Relaxed point defects in Ge3I4Br2 (P-3m1)

Each is one defect in a periodic cell, named by the atoms that it adds and removes. Nearby atoms may have rearranged, and its site needn't be the most stable one. Unless it was free, the lattice is the bulk crystal's, which may come from another functional.

Te in place of one I atom (Br14Ge21I27Te, charge -1), loosely relaxed in r2SCAN+rVV10:
63
Lattice="8.3097 7.1964 0 10.3872 -3.5982 0 4.1549 0 -20.178" pbc="T T T"
I 10.385 -1.189 -18.399
I 14.542 -1.185 -18.395
I 8.312 2.411 -18.402
I 12.462 2.411 -18.399
I 16.622 2.406 -18.394
I 20.776 2.412 -18.394
I 14.546 6.011 -18.394
Br 4.15 -0.007 -15.125
Br 8.293 -0.007 -15.124
Br 12.452 -0.003 -15.127
Br 16.606 -0.002 -15.126
Br 10.375 3.594 -15.127
Br 14.53 3.6 -15.125
Br 18.682 3.596 -15.127
Ge 10.403 -1.203 -13.601
Ge 14.556 -1.2 -13.601
Ge 8.327 2.395 -13.603
Ge 12.48 2.398 -13.605
Ge 16.636 2.395 -13.605
Ge 10.402 5.991 -13.605
Ge 14.556 5.995 -13.601
I 12.457 -2.391 -11.825
I 6.227 1.218 -11.826
I 10.384 1.215 -11.827
I 14.533 1.212 -11.823
I 8.304 4.81 -11.825
I 12.452 4.809 -11.825
I 16.618 4.806 -11.815
I 6.203 -1.2 -8.387
I 10.43 -1.194 -8.395
I 8.312 2.363 -8.379
I 12.51 2.402 -8.375
I 16.631 2.352 -8.397
I 10.379 5.999 -8.38
Te 14.546 -1.196 -8.284
Ge 12.605 -2.32 -6.689
Ge 14.536 1.057 -6.687
Ge 6.095 1.278 -6.684
Ge 10.362 1.147 -6.553
Ge 12.5 4.812 -6.551
Ge 8.299 -2.401 -6.491
Ge 8.268 4.838 -6.542
Br 8.522 -0.113 -5.004
Br 4.156 0 -5.037
Br 12.477 0.021 -5.039
Br 18.504 3.485 -5.01
Br 6.27 3.605 -5.038
Br 10.4 3.603 -5.041
Br 14.55 3.821 -5.012
I 8.307 -2.409 -1.763
I 2.067 1.188 -1.802
I 6.233 1.188 -1.797
I 10.389 1.195 -1.777
I 14.539 1.194 -1.793
I 8.312 4.783 -1.779
I 12.457 4.791 -1.778
Ge 10.388 -3.597 -0.013
Ge 4.149 0.002 -0.02
Ge 8.307 0.001 -0.013
Ge 12.466 0.001 -0.016
Ge 6.232 3.599 -0.018
Ge 10.388 3.599 -0.013
Ge 14.541 3.597 -0.011

Te in place of one I atom (Br14Ge21I27Te, charge +1), loosely relaxed in r2SCAN+rVV10:
63
Lattice="8.3097 7.1964 0 10.3872 -3.5982 0 4.1549 0 -20.178" pbc="T T T"
Ge 14.517 -3.488 -20.073
Ge 12.58 -0.072 -20.015
Ge 16.488 -0.094 -20.021
I 10.45 -1.173 -18.404
Te 14.535 -1.21 -18.432
I 8.256 2.422 -18.405
I 12.455 2.375 -18.384
I 16.616 2.379 -18.41
I 20.795 2.404 -18.418
I 14.512 6.004 -18.421
Br 4.133 0.015 -15.171
Br 8.295 -0.016 -15.182
Br 12.46 -0.03 -15.156
Br 16.583 -0.017 -15.158
Br 10.36 3.588 -15.177
Br 14.524 3.587 -15.174
Br 18.675 3.584 -15.179
Ge 10.4 -1.215 -13.639
Ge 14.548 -1.21 -13.62
Ge 8.322 2.385 -13.64
Ge 12.48 2.394 -13.638
Ge 16.623 2.388 -13.645
Ge 10.39 5.99 -13.647
Ge 14.56 5.994 -13.646
I 6.227 1.201 -11.852
I 10.378 1.205 -11.858
I 8.297 4.801 -11.863
I 12.452 4.807 -11.867
I 16.603 4.805 -11.858
I 12.436 -2.398 -11.844
I 14.53 1.215 -11.849
I 6.237 -1.202 -8.342
I 10.399 -1.202 -8.339
I 14.551 -1.202 -8.335
I 8.324 2.396 -8.334
I 12.472 2.4 -8.337
I 16.633 2.392 -8.342
I 10.404 5.994 -8.338
Ge 8.297 -2.386 -6.552
Ge 10.379 1.211 -6.553
Ge 14.533 1.209 -6.553
Ge 8.298 4.81 -6.554
Ge 12.448 -2.386 -6.545
Ge 6.219 1.211 -6.55
Ge 12.457 4.81 -6.544
Br 4.179 0.013 -5.012
Br 8.331 0.009 -5.032
Br 12.486 0.018 -5.025
Br 6.25 3.607 -5.027
Br 10.409 3.612 -5.022
Br 14.563 3.613 -5.017
Br 18.709 3.617 -5.017
I 2.086 1.215 -1.778
I 6.247 1.2 -1.766
I 10.411 1.197 -1.775
I 14.608 1.217 -1.77
I 8.307 4.75 -1.791
I 12.453 4.801 -1.753
I 8.29 -2.34 -1.746
Ge 4.147 0.037 -0.056
Ge 6.244 3.589 -0.08
Ge 10.358 3.593 -0.041
Ge 14.551 3.563 -0.013

Te in place of one I atom (Br14Ge21I27Te, atomic moments summing to 0.7 μB), loosely relaxed in r2SCAN+rVV10:
63
Lattice="8.3097 7.1964 0 10.3872 -3.5982 0 4.1549 0 -20.178" pbc="T T T"
Ge 14.521 -3.474 -20.068
Ge 12.592 -0.074 -20.043
Ge 16.485 -0.087 -20.036
Te 14.537 -1.195 -18.456
I 10.425 -1.174 -18.398
I 8.286 2.417 -18.402
I 12.459 2.399 -18.396
I 16.614 2.399 -18.391
I 20.777 2.413 -18.397
I 14.522 6.015 -18.389
Br 4.14 0.002 -15.139
Br 8.294 -0.009 -15.142
Br 12.452 -0.004 -15.133
Br 16.602 -0.005 -15.136
Br 10.371 3.594 -15.142
Br 14.525 3.599 -15.137
Br 18.677 3.592 -15.14
Ge 10.396 -1.205 -13.629
Ge 14.553 -1.2 -13.62
Ge 8.321 2.394 -13.629
Ge 12.478 2.395 -13.629
Ge 16.634 2.393 -13.632
Ge 10.402 5.991 -13.633
Ge 14.556 5.99 -13.631
I 12.45 -2.39 -11.835
I 6.224 1.211 -11.837
I 10.379 1.209 -11.842
I 14.528 1.217 -11.832
I 8.3 4.809 -11.841
I 12.451 4.807 -11.836
I 16.614 4.809 -11.835
I 10.399 -1.208 -8.351
I 8.318 2.388 -8.354
I 6.239 -1.203 -8.345
I 14.553 -1.206 -8.344
I 12.472 2.391 -8.345
I 16.629 2.389 -8.348
I 10.399 5.99 -8.345
Ge 8.294 -2.386 -6.555
Ge 12.446 -2.39 -6.551
Ge 6.218 1.211 -6.552
Ge 10.376 1.208 -6.556
Ge 14.529 1.208 -6.554
Ge 8.295 4.805 -6.558
Ge 12.454 4.807 -6.552
Br 6.247 3.606 -5.056
Br 4.168 0.008 -5.043
Br 8.325 0.005 -5.048
Br 12.479 0.01 -5.046
Br 10.405 3.603 -5.049
Br 14.56 3.614 -5.045
Br 18.705 3.609 -5.042
I 8.295 -2.353 -1.753
I 2.06 1.204 -1.779
I 6.205 1.218 -1.798
I 10.402 1.182 -1.778
I 14.605 1.226 -1.79
I 8.306 4.721 -1.815
I 12.454 4.799 -1.782
Ge 6.238 3.597 -0.095
Ge 4.159 0.034 -0.041
Ge 10.347 3.607 -0.033
Ge 14.545 3.563 -0.009
